Relaxed structures: Pnma CaSnO3(001) on P-4m2 Ga2AsP(112) [zincblende (110)]

1 cell of CaSnO3(001) on 1 of Ga2AsP(112), with [100] along [1-10]; the film is strained by −0.5% and −2.6% in the plane and +1.5% along its normal. The learned potential PET-MAD placed the film on the substrate, for up to three pairs of terminations. DFT then relaxed up to 6 Å on each side of the interface, with the rest of the substrate held and the rest of the film rigid, and the same atoms of each slab alone.

The interface (12 As, 14 Ca, 24 Ga, 42 O, 12 P and 14 Sn atoms), relaxed in r2SCAN+rVV10:
118
Lattice="5.5327 0 0 0 7.8446 0 0 0 56" pbc="T T F"
As 2.957 5.832 6.862
P 2.917 1.844 6.984
Ga 1.821 3.817 7.538
Ga 1.735 7.78 7.574
Ga 4.163 1.84 9.003
Ga 4.126 5.849 9.04
As 5.525 3.853 9.093
P 5.53 7.756 9.132
As 2.796 1.891 11.047
P 2.787 5.8 11.04
Ga 1.387 3.877 11.099
Ga 1.411 7.736 11.053
P 0 3.842 13.018
Ga 4.15 5.769 12.984
As 0 7.764 13.018
Ga 4.15 1.915 13.053
Ga 1.383 3.817 14.945
P 2.766 1.891 14.979
As 2.766 5.813 14.979
Ga 1.383 7.809 15.014
Ga 4.15 1.866 16.906
As 0 3.862 16.941
P 0 7.784 16.941
Ga 4.15 5.858 16.975
As 2.766 1.911 18.902
Ga 1.383 3.907 18.936
P 2.766 5.833 18.902
Ga 1.383 7.76 18.867
Ga 4.15 5.809 20.828
Ga 4.15 1.956 20.897
P 0 3.882 20.863
As 0 7.804 20.863
P 2.766 1.931 22.824
Ga 1.383 3.858 22.79
As 2.766 5.853 22.824
Ga 1.383 0.004 22.858
Ga 4.145 1.893 24.748
As 5.53 3.887 24.789
Ga 4.158 5.889 24.811
P 0.001 7.817 24.784
As 2.743 1.923 26.737
P 2.745 5.86 26.722
Ga 1.335 7.771 26.746
Ga 1.383 3.935 26.785
Ga 4.264 2.036 28.596
Ga 4.185 5.756 28.566
P 0.135 3.929 28.774
As 0.051 7.787 28.807
O 3.275 2.152 30.286
O 3.249 5.643 30.281
Ca 2.172 7.815 30.921
Ca 1.92 3.896 31.246
Sn 4.748 1.929 31.643
Sn 4.75 5.858 31.616
O 4.375 7.817 31.594
O 5.083 3.894 31.989
O 1.109 1.596 32.297
O 1.102 6.197 32.302
O 3.835 1.796 33.414
O 3.83 5.984 33.392
O 2.118 3.893 33.613
Sn 1.974 1.949 34.195
Sn 1.975 5.839 34.19
Ca 4.942 7.803 34.22
Ca 4.45 3.897 34.373
O 1.764 7.817 34.703
O 0.347 2.341 35.369
O 0.343 5.458 35.364
O 3.051 2.356 35.924
O 3.051 5.437 35.923
O 4.513 7.819 36.455
Sn 4.713 1.935 37.033
Ca 1.678 3.896 36.974
Sn 4.713 5.858 37.033
Ca 2.215 7.819 37.092
O 4.912 3.896 37.61
O 0.843 1.514 38.143
O 0.841 6.28 38.144
O 3.608 1.513 38.717
O 3.608 6.28 38.718
O 2.146 3.896 39.25
Sn 1.947 1.936 39.828
Sn 1.947 5.857 39.828
Ca 4.981 7.819 39.769
Ca 4.445 3.896 39.887
O 1.747 7.819 40.405
O 0.285 2.356 40.938
O 0.283 5.438 40.937
O 3.051 2.356 41.514
O 3.051 5.437 41.513
O 4.513 7.819 42.045
Sn 4.713 1.935 42.623
Ca 1.678 3.896 42.564
Sn 4.713 5.858 42.624
Ca 2.215 7.819 42.682
O 4.912 3.896 43.201
O 0.843 1.514 43.734
O 0.841 6.28 43.734
O 3.576 1.501 44.295
O 3.576 6.292 44.296
O 2.132 3.896 44.856
Sn 1.937 1.937 45.44
Ca 4.408 3.897 45.404
Sn 1.937 5.855 45.44
Ca 4.94 7.819 45.381
O 1.704 7.818 46.039
O 0.151 2.265 46.346
O 0.152 5.525 46.348
O 3.051 2.312 47.149
O 3.054 5.482 47.149
Sn 4.839 2.021 48.15
O 4.361 7.819 48.059
Sn 4.839 5.772 48.153
Ca 2.01 7.821 48.325
Ca 2.042 3.899 48.647
O 4.392 3.896 48.92
O 0.99 1.852 49.127
O 0.991 5.941 49.129

The strained slab of Pnma CaSnO3(001) alone (14 Ca, 42 O and 14 Sn atoms), relaxed in r2SCAN+rVV10:
70
Lattice="5.5327 0 0 0 7.8446 0 0 0 32" pbc="T T F"
O 2.876 2.016 6.706
O 2.876 5.772 6.705
O 4.989 7.816 6.931
Ca 1.823 7.817 7.187
Ca 1.85 3.895 7.496
Sn 4.554 1.85 7.683
Sn 4.554 5.938 7.682
O 5.024 3.894 7.784
O 0.801 1.557 8.683
O 0.802 6.23 8.682
O 3.7 1.598 9.478
O 3.7 6.19 9.478
O 2.154 3.894 9.788
Sn 1.92 1.932 10.388
Sn 1.92 5.856 10.388
Ca 4.986 7.816 10.418
Ca 4.449 3.894 10.452
O 1.719 7.816 10.967
O 0.28 2.367 11.529
O 0.281 5.421 11.529
O 3.016 2.353 12.094
O 3.016 5.435 12.093
O 4.478 7.816 12.625
Ca 1.643 3.894 13.143
Sn 4.678 1.932 13.203
Sn 4.678 5.856 13.203
Ca 2.18 7.816 13.261
O 4.877 3.894 13.78
O 0.808 1.512 14.313
O 0.806 6.277 14.314
O 3.573 1.51 14.887
O 3.573 6.278 14.888
O 2.111 3.894 15.42
Ca 4.946 7.816 15.94
Sn 1.912 1.933 15.998
Sn 1.912 5.855 15.998
Ca 4.41 3.894 16.057
O 1.712 7.816 16.575
O 0.25 2.354 17.108
O 0.249 5.435 17.107
O 3.016 2.353 17.684
O 3.016 5.435 17.683
O 4.478 7.816 18.215
Ca 1.643 3.894 18.734
Sn 4.678 1.932 18.793
Sn 4.678 5.856 18.794
Ca 2.18 7.816 18.852
O 4.877 3.894 19.371
O 0.808 1.512 19.904
O 0.806 6.277 19.904
O 3.541 1.498 20.465
O 3.541 6.29 20.466
O 2.098 3.894 21.026
Sn 1.902 1.934 21.61
Ca 4.373 3.894 21.574
Sn 1.902 5.853 21.61
Ca 4.905 7.817 21.551
O 1.669 7.815 22.209
O 0.116 2.262 22.516
O 0.117 5.523 22.518
O 3.016 2.31 23.319
O 3.019 5.479 23.319
O 4.326 7.817 24.229
Sn 4.804 2.018 24.32
Sn 4.804 5.769 24.323
Ca 1.975 7.819 24.495
Ca 2.007 3.897 24.817
O 4.357 3.893 25.09
O 0.955 1.849 25.297
O 0.956 5.939 25.299
